Relaxed surfaces of ScSbSn2S6 (P21)

Miller indices refer to the conventional cell with roughly a = 7.4 Å, b = 13.3 Å, c = 9.0 Å, beta = 90.1°. A slab's termination, or an adsorbate's site, needn't be the most stable one. Unless it was free, the lattice is the bulk crystal's, which may come from another functional.

A (010) slab (24 S, 4 Sb, 4 Sc and 8 Sn atoms), relaxed in r2SCAN+rVV10 with the first 12 atoms held:
40
Lattice="7.5088 0 0 -0.0046 9.2042 0 0 0 27.533" pbc="T T F"
S 0.945 7.003 11.901
S 4.679 6.989 11.895
Sn 0.928 2.455 12.573
Sb 4.686 2.741 12.697
S 2.823 4.273 13.283
S 6.558 4.268 13.274
S 6.542 8.823 14.25
S 2.832 8.835 14.255
Sn 0.931 7.118 15.048
Sb 4.685 7.36 14.983
S 0.946 2.371 15.681
S 4.683 2.359 15.678
S 0.987 0.43 7.41
S 4.651 0.417 7.416
Sb 2.821 1.819 8.318
Sn 6.575 2.048 8.331
S 2.824 6.731 8.849
S 6.558 6.712 8.83
Sc 0.909 8.317 9.605
Sc 4.72 8.331 9.62
S 0.936 3.836 10.296
S 4.69 3.797 10.356
S 2.814 0.718 10.519
S 6.58 0.698 10.513
Sn 2.792 5.518 10.99
Sn 6.588 5.524 11
Sc 2.787 0.789 16.537
Sc 6.599 0.797 16.518
S 2.822 5.29 17.041
S 6.57 5.262 17.07
S 4.693 8.386 17.307
S 0.929 8.414 17.357
Sn 0.911 3.585 17.883
Sn 4.722 3.602 17.88
S 2.827 2.149 18.758
S 6.561 2.123 18.79
Sb 2.821 6.493 19.199
Sn 6.581 6.766 19.203
S 0.98 5.037 20.026
S 4.653 5.035 20.035

A (001) slab (48 S, 8 Sb, 8 Sc and 16 Sn atoms), relaxed in r2SCAN+rVV10:
80
Lattice="7.5088 0 0 0 13.5997 0 0 0 37.4799" pbc="T T F"
Sn 0.936 12.459 7.605
Sb 4.692 12.514 7.803
S 4.691 10.243 8.627
S 0.936 10.204 8.689
S 2.84 13.337 9.213
S 6.542 13.332 9.217
Sc 2.778 10.922 10.304
Sc 6.604 10.917 10.307
S 2.821 8.708 11.609
S 6.563 8.675 11.597
S 0.937 11.731 11.907
S 4.69 11.722 11.891
Sn 0.931 1.075 12.186
Sb 4.693 0.997 12.395
Sn 0.919 9.504 13.14
Sn 4.71 9.5 13.145
S 4.695 3.416 13.355
S 0.927 3.491 13.415
S 2.82 0.441 13.897
S 6.559 0.437 13.908
S 0.956 7.274 14.415
S 4.672 7.264 14.408
S 2.819 10.238 14.811
S 6.565 10.282 14.767
Sn 2.788 2.843 15.046
Sn 6.591 2.823 15.066
Sb 2.818 7.899 15.934
Sn 6.574 7.986 16.201
S 2.821 4.928 16.417
S 6.558 4.921 16.409
S 4.674 1.903 16.525
S 0.95 1.893 16.552
Sn 0.93 12.311 16.636
Sb 4.685 12.38 16.871
S 0.931 10.016 17.921
S 4.69 10.067 17.887
Sc 0.903 4.047 17.999
Sc 4.72 4.037 18.01
S 2.832 13.121 18.336
S 6.541 13.125 18.327
S 4.667 6.321 19.144
S 0.959 6.325 19.153
Sc 2.78 10.837 19.47
Sc 6.596 10.847 19.481
S 6.569 3.216 19.559
S 2.809 3.267 19.593
Sb 2.814 5.581 20.609
Sn 6.57 5.511 20.844
S 6.549 8.693 20.928
S 2.825 8.703 20.955
S 0.942 11.721 21.071
S 4.679 11.728 21.062
Sn 0.926 1.186 21.278
Sb 4.682 1.099 21.546
Sn 0.909 9.623 22.413
Sn 4.711 9.643 22.434
S 4.681 3.438 22.668
S 0.934 3.483 22.713
S 2.828 0.464 23.072
S 6.544 0.474 23.065
S 0.94 7.237 23.572
S 4.68 7.24 23.583
S 2.804 10.216 24.125
S 6.573 10.291 24.065
Sn 2.789 2.7 24.335
Sn 6.581 2.704 24.34
Sb 2.806 7.797 25.085
Sn 6.568 7.875 25.294
S 2.81 4.922 25.589
S 6.563 4.931 25.572
S 0.937 1.875 25.883
S 4.679 1.908 25.871
Sc 0.895 4.117 27.173
Sc 4.722 4.122 27.176
S 0.957 6.532 28.263
S 4.659 6.538 28.267
S 6.564 3.404 28.791
S 2.809 3.444 28.853
Sb 2.808 5.714 29.677
Sn 6.563 5.659 29.875

A (031) slab (72 S, 12 Sb, 12 Sc and 24 Sn atoms), relaxed in r2SCAN+rVV10 with the first 64 atoms held:
120
Lattice="7.5088 0 0 -0.0139 30.7799 0 0 0 30.817" pbc="T T F"
Sn 0.917 7.552 12.476
Sn 4.712 7.566 12.48
S 6.566 9.354 12.536
S 2.825 5.832 12.622
S 6.559 5.817 12.621
S 2.817 9.36 12.61
S 2.818 18.326 12.743
S 6.553 18.326 12.733
S 0.94 21.386 12.709
S 4.675 21.376 12.698
S 2.804 24.714 12.794
S 6.566 24.665 12.827
S 0.962 3.146 13.924
S 4.672 3.133 13.923
S 0.929 27.554 13.92
S 6.562 0.045 13.992
S 2.825 0.057 13.995
S 4.679 15.551 14.046
S 4.678 27.492 13.96
S 4.691 11.978 14.101
Sc 2.778 13.736 14.115
Sc 6.597 13.752 14.107
S 0.942 15.56 14.054
S 0.929 11.982 14.161
S 0.946 7.663 15.061
S 4.682 7.655 15.067
Sb 2.819 4.134 15.228
Sb 2.818 9.288 15.218
Sn 6.576 9.599 15.234
Sn 2.783 28.688 15.304
Sn 6.578 28.7 15.312
Sn 6.573 4.323 15.393
Sn 0.919 25.266 15.37
Sc 0.907 1.105 15.458
Sc 4.726 1.109 15.476
Sn 0.926 20.099 15.583
Sb 4.68 20.344 15.632
S 2.828 21.989 15.63
S 6.538 21.981 15.621
Sb 4.677 25.468 15.607
Sn 0.912 15.809 16.543
Sn 4.707 15.823 16.547
S 6.562 17.611 16.603
S 2.82 14.089 16.689
S 6.554 14.074 16.688
S 2.813 17.617 16.677
S 2.813 26.583 16.81
S 6.548 26.583 16.8
S 0.936 29.643 16.776
S 4.67 29.633 16.765
S 6.575 2.142 16.894
S 2.813 2.191 16.861
S 0.938 5.031 17.987
S 4.687 4.969 18.027
S 0.957 11.403 17.991
S 4.667 11.39 17.99
S 2.821 8.314 18.061
S 6.558 8.302 18.059
S 0.937 23.817 18.121
S 4.674 23.808 18.113
S 0.924 20.239 18.227
S 4.686 20.235 18.168
Sc 2.774 21.993 18.182
Sc 6.592 22.009 18.174
S 2.838 5.649 7.387
S 6.543 5.654 7.382
Sn 0.934 3.821 7.569
Sb 4.693 4.032 7.579
S 4.688 19.225 9.886
S 0.923 19.31 9.858
S 2.82 22.592 9.891
S 6.55 22.586 9.867
S 0.966 25.796 9.906
S 4.649 25.783 9.905
S 4.696 3.901 9.989
Sc 2.786 5.708 9.988
Sc 6.597 5.726 9.981
S 0.947 7.532 10.009
S 4.681 7.502 10.024
S 0.93 3.957 10.062
Sn 2.782 20.515 11.179
Sn 6.587 20.516 11.195
Sc 0.902 23.658 11.294
Sc 4.712 23.667 11.311
Sb 2.81 26.672 11.308
Sn 0.933 17.128 11.358
S 2.836 13.662 11.547
S 6.536 13.651 11.536
Sb 4.683 17.284 11.524
Sn 6.565 26.858 11.468
Sn 0.926 11.711 11.602
Sb 4.681 12.004 11.647
Sb 2.814 17.672 19.149
Sn 0.923 2.727 19.22
S 0.954 16.032 19.162
S 4.663 16.024 19.167
Sn 6.572 17.973 19.2
Sb 4.685 2.963 19.447
Sn 2.784 6.164 19.449
Sb 2.815 12.281 19.362
Sn 6.594 6.181 19.455
Sn 6.565 12.414 19.527
Sc 0.9 9.314 19.562
Sc 4.723 9.311 19.575
Sn 0.899 23.959 20.579
Sn 4.713 23.988 20.569
S 6.569 25.812 20.57
S 2.802 25.884 20.607
S 2.834 3.936 20.786
S 6.547 3.938 20.774
S 2.821 22.308 20.824
S 6.544 22.255 20.832
S 0.944 7.091 20.92
S 4.678 7.086 20.882
S 6.571 10.34 20.978
S 2.809 10.427 20.956
Sb 2.804 25.974 23.039
Sn 6.565 26.185 23.081
S 0.951 24.36 23.243
S 4.662 24.371 23.243

A (011) slab (48 S, 8 Sb, 8 Sc and 16 Sn atoms), relaxed in r2SCAN+rVV10 with the first 42 atoms held:
80
Lattice="7.5088 0 0 -0.0046 16.4216 0 0 0 32.2633" pbc="T T F"
S 4.672 5.459 12.85
S 0.962 5.469 12.857
S 6.559 8.435 13.048
S 2.825 8.448 13.056
S 0.95 0.336 13.213
S 4.684 0.334 13.198
Sc 0.907 2.937 13.178
Sc 4.726 2.931 13.196
Sn 0.917 10.015 13.782
Sn 4.712 10.024 13.792
Sb 2.819 5.682 14.479
Sn 6.573 5.764 14.716
S 6.566 11.55 14.726
S 2.817 11.519 14.793
S 6.575 3.126 14.94
S 2.813 3.185 14.935
Sn 0.931 14.216 15.073
Sb 4.685 14.406 15.236
S 2.832 15.835 16.05
S 6.542 15.833 16.037
S 0.946 8.831 16.082
S 4.682 8.82 16.083
Sb 2.818 10.165 17.023
Sn 6.576 10.427 17.191
S 4.687 5.021 17.324
S 0.938 5.095 17.32
Sn 0.928 2.389 17.446
S 0.929 13.028 17.438
S 4.691 13.055 17.385
Sb 4.686 2.448 17.752
Sc 2.778 14.574 18.268
Sc 6.597 14.593 18.269
S 2.821 7.91 19.011
S 6.558 7.901 19.002
Sn 2.792 5.395 19.084
Sn 6.587 5.401 19.096
S 0.942 16.19 19.118
S 4.679 16.186 19.107
S 2.823 2.82 19.35
S 6.558 2.825 19.341
S 0.957 10.628 20.479
S 4.667 10.618 20.472
Sn 0.935 9.006 7.606
Sb 4.693 9.168 7.735
S 2.842 10.684 8.358
S 6.54 10.689 8.357
S 4.696 16.249 9.711
S 0.926 16.341 9.721
S 0.933 7.875 9.837
S 4.695 7.864 9.769
Sn 0.934 13.702 10.039
Sb 4.69 13.758 10.254
Sc 2.779 9.42 10.654
Sc 6.603 9.433 10.656
S 2.829 2.781 11.385
S 6.559 2.785 11.365
Sn 6.596 0.342 11.467
Sn 2.791 0.353 11.45
S 0.944 11.04 11.491
S 4.684 11.018 11.485
S 2.82 14.105 11.817
S 6.558 14.103 11.822
S 0.946 5.45 20.847
S 4.677 5.465 20.825
Sc 0.899 8.019 20.814
Sc 4.724 8.012 20.824
S 6.549 13.619 20.763
S 2.825 13.665 20.79
Sn 0.9 15.22 21.359
Sn 4.721 15.252 21.367
Sb 2.815 10.703 22.105
S 6.58 0.406 22.291
Sn 6.565 10.744 22.313
S 2.811 0.444 22.354
S 6.571 8.227 22.553
S 2.808 8.306 22.574
S 0.957 14.208 23.883
S 4.665 14.218 23.888
Sb 2.808 15.715 24.501
Sn 6.569 15.868 24.646
